Relaxed point defects in Si19Te8 (R3c)

Each is one defect in a periodic cell, named by the atoms that it adds and removes. Nearby atoms may have rearranged, and its site needn't be the most stable one. Unless it was free, the lattice is the bulk crystal's, which may come from another functional.

P in place of one Te atom (PSi38Te15, charge +1), relaxed in HSE06:
54
Lattice="-7.4274 4.2882 6.1393 -7.4274 -4.2882 -6.1393 0 -8.5764 6.1393" pbc="T T T"
Te -7.452 -4.302 -3.518
Si -6.639 -7.483 -2.176
Si -10.599 -3.384 -2.172
Si -5.157 -2.009 -2.122
Si -5.218 -4.07 -0.853
Si -8.33 -6.385 -0.848
Si -8.794 -2.474 -0.849
Si -2.059 -1.196 -0.452
Si -7.433 -10.549 -0.415
Si -12.859 -1.223 -0.439
P -7.435 -4.313 -0.088
Te -5.668 -7.612 1.123
Si -9.326 -7.357 1.125
Si -3.863 -4.436 1.108
Si -9.147 -1.106 1.102
Te -11.127 -4.186 1.168
Te -5.435 -1.054 1.187
Si -2.854 -2.305 1.518
Si -8.067 -9.357 1.567
Si -11.491 -1.297 1.551
Si -7.416 -4.291 2.364
Si -9.447 -5.501 2.609
Si -5.38 -5.509 2.569
Si -7.449 -1.907 2.576
Si -2.199 -1.198 3.514
Si -7.388 -9.882 3.782
Si -12.354 -1.579 3.753
Si -3.622 -8.735 4.208
Si -13.178 -5.399 4.234
Te -9.173 1.013 4.158
Si -5.534 1.214 4.185
Te -11.24 -8.427 4.268
Te -1.993 -5.44 4.281
Te -7.365 -7.422 4.556
Si -4.599 -6.579 4.601
Si -10.811 -5.447 4.607
Te -10.182 -2.769 4.56
Si -7.013 -0.624 4.588
Te -4.814 -2.669 4.736
Te -7.069 -4.09 5.404
Si -7.46 4.249 6.121
Si -10.078 -5.891 6.81
Si -4.845 -5.695 6.787
Si -7.526 -1.367 6.776
Si -8.287 -7.456 6.955
Si -9.775 -1.984 7.012
Si -4.235 -3.446 7.106
Te -12.122 -7.122 7.687
Te -2.734 -6.927 7.671
Te -7.554 1.072 7.672
Si -6.452 -6.586 8.238
Si -9.931 -4.025 8.254
Si -5.962 -2.288 8.279
Te -7.465 -4.312 9.145

P in place of one Te atom (PSi38Te15, charge -1), relaxed in HSE06:
54
Lattice="-7.4274 4.2882 6.1393 -7.4274 -4.2882 -6.1393 0 -8.5764 6.1393" pbc="T T T"
Si -7.424 -4.297 -6.088
Te -7.429 -4.289 -3.518
Si -6.65 -7.445 -2.227
Si -10.556 -3.414 -2.224
Si -5.106 -2.017 -2.198
Si -8.319 -6.305 -0.903
Si -5.259 -4.054 -0.898
Si -8.736 -2.524 -0.903
Si -12.851 -1.196 -0.465
Si -2.025 -1.156 -0.458
Si -7.399 -10.535 -0.442
P -7.425 -4.301 -0.089
Te -5.71 -7.534 1.11
Si -9.312 -7.321 1.059
Si -3.89 -4.406 1.072
Si -9.115 -1.154 1.067
Te -11.07 -4.165 1.151
Te -5.469 -1.114 1.222
Si -7.999 -9.29 1.52
Si -2.762 -2.328 1.515
Si -11.474 -1.152 1.513
Si -9.438 -5.498 2.594
Si -5.384 -5.44 2.606
Si -7.475 -1.944 2.616
Si -7.431 -4.295 3.016
Si -7.345 -9.943 3.706
Si -12.393 -1.517 3.669
Si -2.581 -1.404 3.703
Si -3.588 -8.735 4.173
Te -11.266 -8.401 4.225
Si -13.178 -5.375 4.18
Te -9.091 1.06 4.178
Si -5.487 1.225 4.166
Te -1.968 -5.466 4.254
Te -7.312 -7.485 4.546
Te -10.247 -2.756 4.536
Si -4.594 -6.598 4.571
Si -10.821 -5.454 4.566
Te -4.706 -2.642 4.565
Si -6.853 -0.709 4.576
Te -7.428 -4.285 5.635
Si -9.905 -5.821 6.706
Si -4.827 -5.686 6.743
Si -7.523 -1.365 6.738
Si -8.245 -7.501 6.934
Si -4.236 -3.408 6.959
Si -9.785 -1.969 6.975
Te -12.05 -7.051 7.61
Te -2.711 -6.93 7.634
Te -7.543 1.092 7.627
Si -6.418 -6.606 8.208
Si -9.862 -4.021 8.23
Si -5.937 -2.279 8.22
Te -7.422 -4.311 9.124
